Relaxed structures from a DFT study of PhEt adsorbed on Ru(0001)

They can include metastable forms and reference structures, such as a clean host or a free molecule. Learned potentials proposed many of the starting structures, and made any amorphous part.

A slab (C8H10Ru64), relaxed in rev-vdW-DF2 with the first 32 atoms held:
82
Lattice="10.8425 0 0 -5.4212 9.3898 0 0 0 25" pbc="T T F"
Ru 0 1.565 6
Ru 2.711 1.565 6
Ru 5.421 1.565 6
Ru 8.132 1.565 6
Ru -1.355 3.912 6
Ru 1.355 3.912 6
Ru 4.066 3.912 6
Ru 6.777 3.912 6
Ru -2.711 6.26 6
Ru 0 6.26 6
Ru 2.711 6.26 6
Ru 5.421 6.26 6
Ru -4.066 8.607 6
Ru -1.355 8.607 6
Ru 1.355 8.607 6
Ru 4.066 8.607 6
Ru 1.355 0.783 8.138
Ru 4.066 0.783 8.138
Ru 6.777 0.783 8.138
Ru 9.487 0.783 8.138
Ru 0 3.13 8.138
Ru 2.711 3.13 8.138
Ru 5.421 3.13 8.138
Ru 8.132 3.13 8.138
Ru -1.355 5.477 8.138
Ru 1.355 5.477 8.138
Ru 4.066 5.477 8.138
Ru 6.777 5.477 8.138
Ru -2.711 7.825 8.138
Ru 0 7.825 8.138
Ru 2.711 7.825 8.138
Ru 5.421 7.825 8.138
Ru 6.782 3.909 10.237
Ru 0.004 1.563 10.262
Ru 2.72 1.562 10.258
Ru 5.433 1.561 10.269
Ru 8.134 1.564 10.271
Ru -1.353 3.911 10.271
Ru 1.362 3.904 10.279
Ru 4.071 3.912 10.266
Ru -2.701 6.252 10.269
Ru 0.008 6.256 10.28
Ru 2.716 6.257 10.281
Ru 5.424 6.255 10.266
Ru -4.059 8.601 10.258
Ru -1.352 8.606 10.274
Ru 1.362 8.602 10.281
Ru 4.077 8.606 10.279
Ru 6.78 0.738 12.346
Ru 1.365 0.777 12.329
Ru 4.043 0.759 12.323
Ru 9.516 0.755 12.324
Ru 0.039 3.119 12.324
Ru 2.685 3.114 12.322
Ru -1.315 5.496 12.347
Ru 1.362 5.465 12.332
Ru 4.037 5.495 12.341
Ru -0.004 7.827 12.33
Ru 2.725 7.825 12.332
Ru -2.701 7.858 12.323
Ru 5.422 7.856 12.322
Ru 5.4 3.112 12.361
Ru 8.172 3.106 12.393
Ru 6.782 5.507 12.362
C 6.852 2.456 14.43
C 8.086 4.588 14.424
C 8.124 3.142 14.534
C 5.591 3.163 14.508
C 5.606 4.602 14.475
C 6.847 5.33 14.508
H 6.842 1.39 14.714
H -1.835 5.128 14.704
H 4.689 5.133 14.766
H 9.34 1.42 14.948
H 4.723 2.65 14.929
H -0.619 2.951 14.95
H 6.862 6.338 14.928
C 9.27 2.48 15.262
C 9.116 2.567 16.786
H 8.191 2.071 17.117
H -1.766 3.615 17.119
H -0.879 2.08 17.29

A slab (C8H10Ru64), relaxed in rev-vdW-DF2 with the first 32 atoms held:
82
Lattice="10.8425 0 0 -5.4212 9.3898 0 0 0 25" pbc="T T F"
Ru 0 1.565 6
Ru 2.711 1.565 6
Ru 5.421 1.565 6
Ru 8.132 1.565 6
Ru -1.355 3.912 6
Ru 1.355 3.912 6
Ru 4.066 3.912 6
Ru 6.777 3.912 6
Ru -2.711 6.26 6
Ru 0 6.26 6
Ru 2.711 6.26 6
Ru 5.421 6.26 6
Ru -4.066 8.607 6
Ru -1.355 8.607 6
Ru 1.355 8.607 6
Ru 4.066 8.607 6
Ru 1.355 0.783 8.138
Ru 4.066 0.783 8.138
Ru 6.777 0.783 8.138
Ru 9.487 0.783 8.138
Ru 0 3.13 8.138
Ru 2.711 3.13 8.138
Ru 5.421 3.13 8.138
Ru 8.132 3.13 8.138
Ru -1.355 5.477 8.138
Ru 1.355 5.477 8.138
Ru 4.066 5.477 8.138
Ru 6.777 5.477 8.138
Ru -2.711 7.825 8.138
Ru 0 7.825 8.138
Ru 2.711 7.825 8.138
Ru 5.421 7.825 8.138
Ru 0.005 1.561 10.255
Ru 2.719 1.564 10.268
Ru 5.429 1.555 10.274
Ru 8.138 1.561 10.271
Ru -1.344 3.903 10.272
Ru 1.357 3.905 10.269
Ru 4.068 3.912 10.276
Ru 6.789 3.911 10.275
Ru -2.706 6.264 10.271
Ru 0.007 6.256 10.263
Ru 2.718 6.26 10.27
Ru 5.428 6.257 10.27
Ru -4.06 8.604 10.253
Ru -1.355 8.6 10.268
Ru 1.367 8.602 10.271
Ru 4.074 8.6 10.259
Ru 4.099 0.788 12.321
Ru 6.756 0.786 12.322
Ru 2.735 3.149 12.32
Ru 5.425 3.125 12.328
Ru 8.117 3.146 12.323
Ru 0.004 3.157 12.324
Ru 4.066 5.446 12.322
Ru 6.792 5.449 12.322
Ru -1.354 5.479 12.327
Ru 1.351 5.474 12.323
Ru -2.686 7.807 12.321
Ru -0.002 7.823 12.327
Ru 2.683 7.81 12.321
Ru 1.405 0.811 12.411
Ru 9.453 0.798 12.425
Ru 5.415 7.774 12.435
C 1.492 0.034 14.506
C -0.701 1.238 14.517
C 0.76 1.263 14.51
C -4.643 8.148 14.514
C 4.031 9.376 14.523
C 4.766 8.104 14.561
H 2.516 0.038 14.889
H -1.218 2.118 14.907
H 1.252 2.16 14.895
H 3.043 6.865 14.948
H -4.1 7.281 14.904
H 3.01 9.359 14.915
H 4.587 6.003 15.011
C 4.093 6.954 15.285
C 4.132 7.144 16.808
H 3.626 8.076 17.104
H 5.169 7.192 17.172
H 3.628 6.309 17.315

A slab (C8H10Ru64), relaxed in rev-vdW-DF2 with the first 32 atoms held:
82
Lattice="10.8425 0 0 -5.4212 9.3898 0 0 0 25" pbc="T T F"
Ru 0 1.565 6
Ru 2.711 1.565 6
Ru 5.421 1.565 6
Ru 8.132 1.565 6
Ru -1.355 3.912 6
Ru 1.355 3.912 6
Ru 4.066 3.912 6
Ru 6.777 3.912 6
Ru -2.711 6.26 6
Ru 0 6.26 6
Ru 2.711 6.26 6
Ru 5.421 6.26 6
Ru -4.066 8.607 6
Ru -1.355 8.607 6
Ru 1.355 8.607 6
Ru 4.066 8.607 6
Ru 1.355 0.783 8.138
Ru 4.066 0.783 8.138
Ru 6.777 0.783 8.138
Ru 9.487 0.783 8.138
Ru 0 3.13 8.138
Ru 2.711 3.13 8.138
Ru 5.421 3.13 8.138
Ru 8.132 3.13 8.138
Ru -1.355 5.477 8.138
Ru 1.355 5.477 8.138
Ru 4.066 5.477 8.138
Ru 6.777 5.477 8.138
Ru -2.711 7.825 8.138
Ru 0 7.825 8.138
Ru 2.711 7.825 8.138
Ru 5.421 7.825 8.138
Ru 0.008 1.563 10.245
Ru 2.714 1.559 10.275
Ru 5.427 1.557 10.272
Ru 8.14 1.565 10.265
Ru -1.347 3.906 10.271
Ru 1.361 3.909 10.275
Ru 4.078 3.911 10.282
Ru 6.782 3.907 10.28
Ru -2.697 6.258 10.274
Ru 0.011 6.251 10.262
Ru 2.715 6.258 10.271
Ru 5.428 6.256 10.281
Ru -4.062 8.604 10.268
Ru -1.351 8.608 10.263
Ru 1.367 8.605 10.257
Ru 4.077 8.603 10.267
Ru 4.106 0.756 12.321
Ru 6.742 0.768 12.32
Ru 5.447 3.117 12.326
Ru 8.102 3.142 12.344
Ru -1.357 5.511 12.323
Ru 1.359 5.522 12.322
Ru 4.081 5.503 12.327
Ru 6.79 5.478 12.33
Ru -2.679 7.803 12.323
Ru 0.006 7.825 12.329
Ru 2.69 7.797 12.322
Ru 5.424 7.781 12.342
Ru 1.387 0.76 12.365
Ru 9.46 0.763 12.369
Ru 2.751 3.149 12.363
Ru 0.003 3.167 12.372
H 3.205 3.283 14.227
C 0.007 0.142 14.438
C 9.522 2.221 14.434
C 9.565 0.786 14.518
C 1.231 0.907 14.519
C -0.111 3.009 14.54
C 1.166 2.355 14.574
H 8.576 2.721 14.699
H 5.482 8.467 14.709
H 8.709 0.238 14.918
H 2.111 0.421 14.949
H -0.202 4.021 14.937
C 2.397 3.092 15.035
H 1.682 5.158 15.055
H 2.975 2.408 15.682
C 2.179 4.433 15.723
H 3.147 4.871 16.003
H 1.569 4.317 16.633

A slab (C8H10Ru64), relaxed in rev-vdW-DF2 with the first 32 atoms held:
82
Lattice="10.8425 0 0 -5.4212 9.3898 0 0 0 25" pbc="T T F"
Ru 0 1.565 6
Ru 2.711 1.565 6
Ru 5.421 1.565 6
Ru 8.132 1.565 6
Ru -1.355 3.912 6
Ru 1.355 3.912 6
Ru 4.066 3.912 6
Ru 6.777 3.912 6
Ru -2.711 6.26 6
Ru 0 6.26 6
Ru 2.711 6.26 6
Ru 5.421 6.26 6
Ru -4.066 8.607 6
Ru -1.355 8.607 6
Ru 1.355 8.607 6
Ru 4.066 8.607 6
Ru 1.355 0.783 8.138
Ru 4.066 0.783 8.138
Ru 6.777 0.783 8.138
Ru 9.487 0.783 8.138
Ru 0 3.13 8.138
Ru 2.711 3.13 8.138
Ru 5.421 3.13 8.138
Ru 8.132 3.13 8.138
Ru -1.355 5.477 8.138
Ru 1.355 5.477 8.138
Ru 4.066 5.477 8.138
Ru 6.777 5.477 8.138
Ru -2.711 7.825 8.138
Ru 0 7.825 8.138
Ru 2.711 7.825 8.138
Ru 5.421 7.825 8.138
Ru 5.425 6.258 10.244
Ru 0.004 1.558 10.262
Ru 2.711 1.564 10.273
Ru 5.429 1.56 10.282
Ru 8.143 1.562 10.271
Ru -1.352 3.911 10.258
Ru 1.364 3.912 10.262
Ru 4.074 3.908 10.267
Ru 6.78 3.909 10.266
Ru -2.705 6.259 10.266
Ru 0.01 6.252 10.271
Ru 2.721 6.254 10.276
Ru -4.059 8.602 10.27
Ru -1.346 8.603 10.282
Ru 1.36 8.605 10.28
Ru 4.074 8.601 10.276
Ru 1.364 0.818 12.324
Ru 4.064 0.783 12.331
Ru 6.774 0.809 12.325
Ru 9.494 0.83 12.321
Ru -0.001 3.131 12.329
Ru 2.685 3.106 12.324
Ru 5.423 3.085 12.339
Ru 8.157 3.105 12.321
Ru 1.32 5.447 12.321
Ru -1.317 5.468 12.321
Ru -2.669 7.844 12.342
Ru -0.02 7.812 12.326
Ru 4.043 5.449 12.367
Ru 6.81 5.46 12.358
Ru 2.683 7.841 12.375
Ru 5.434 7.865 12.368
H 2.154 8.034 14.176
C 5.385 4.858 14.439
C 6.676 6.961 14.43
C 6.662 5.523 14.504
C 4.152 5.602 14.525
C 5.456 7.728 14.534
C 4.185 7.05 14.559
H 5.35 3.793 14.714
H -3.231 7.477 14.697
H 7.523 4.996 14.92
H 3.276 5.101 14.946
H 5.526 8.74 14.933
C 2.941 7.772 15.001
H 9.068 0.445 15.139
H 2.325 7.064 15.583
C 3.139 9.078 15.76
H 7.584 0.108 16.039
H 3.729 8.916 16.676

A slab (C8H10Ru64), relaxed in rev-vdW-DF2 with the first 32 atoms held:
82
Lattice="10.8425 0 0 -5.4212 9.3898 0 0 0 25" pbc="T T F"
Ru 0 1.565 6
Ru 2.711 1.565 6
Ru 5.421 1.565 6
Ru 8.132 1.565 6
Ru -1.355 3.912 6
Ru 1.355 3.912 6
Ru 4.066 3.912 6
Ru 6.777 3.912 6
Ru -2.711 6.26 6
Ru 0 6.26 6
Ru 2.711 6.26 6
Ru 5.421 6.26 6
Ru -4.066 8.607 6
Ru -1.355 8.607 6
Ru 1.355 8.607 6
Ru 4.066 8.607 6
Ru 1.355 0.783 8.138
Ru 4.066 0.783 8.138
Ru 6.777 0.783 8.138
Ru 9.487 0.783 8.138
Ru 0 3.13 8.138
Ru 2.711 3.13 8.138
Ru 5.421 3.13 8.138
Ru 8.132 3.13 8.138
Ru -1.355 5.477 8.138
Ru 1.355 5.477 8.138
Ru 4.066 5.477 8.138
Ru 6.777 5.477 8.138
Ru -2.711 7.825 8.138
Ru 0 7.825 8.138
Ru 2.711 7.825 8.138
Ru 5.421 7.825 8.138
Ru 5.428 6.255 10.238
Ru 0.007 1.559 10.256
Ru 2.714 1.563 10.273
Ru 5.428 1.56 10.28
Ru 8.143 1.558 10.277
Ru -1.351 3.91 10.264
Ru 1.363 3.91 10.259
Ru 4.079 3.909 10.27
Ru 6.779 3.912 10.275
Ru 0.005 6.25 10.28
Ru -2.712 6.257 10.274
Ru 2.715 6.259 10.264
Ru -4.055 8.599 10.269
Ru -1.348 8.603 10.279
Ru 1.36 8.604 10.281
Ru 4.069 8.603 10.266
Ru 1.363 0.821 12.321
Ru 4.064 0.785 12.33
Ru 6.787 0.774 12.329
Ru 9.491 0.807 12.319
Ru 0.015 3.124 12.327
Ru 2.692 3.108 12.322
Ru 5.419 3.085 12.341
Ru 8.162 3.105 12.329
Ru -1.319 5.469 12.328
Ru 1.329 5.46 12.323
Ru -2.672 7.845 12.348
Ru 0.004 7.814 12.331
Ru 2.681 7.842 12.341
Ru 6.815 5.443 12.415
Ru 4.046 5.463 12.357
Ru 5.427 7.858 12.36
C 6.707 7.023 14.397
C 5.565 4.846 14.46
C 4.274 5.504 14.503
C 4.23 6.941 14.471
C 5.441 7.717 14.502
H 8.089 3.006 14.579
C 6.807 5.58 14.563
H 5.579 3.783 14.745
H -3.237 7.602 14.676
H 3.292 7.436 14.76
H 3.426 4.956 14.922
H -1.917 5.439 14.889
H 5.42 8.727 14.916
C -2.85 5.062 15.361
C 8.082 3.557 15.548
H 7.24 3.154 16.129
H -1.825 3.285 16.056
H -2.891 5.54 16.36
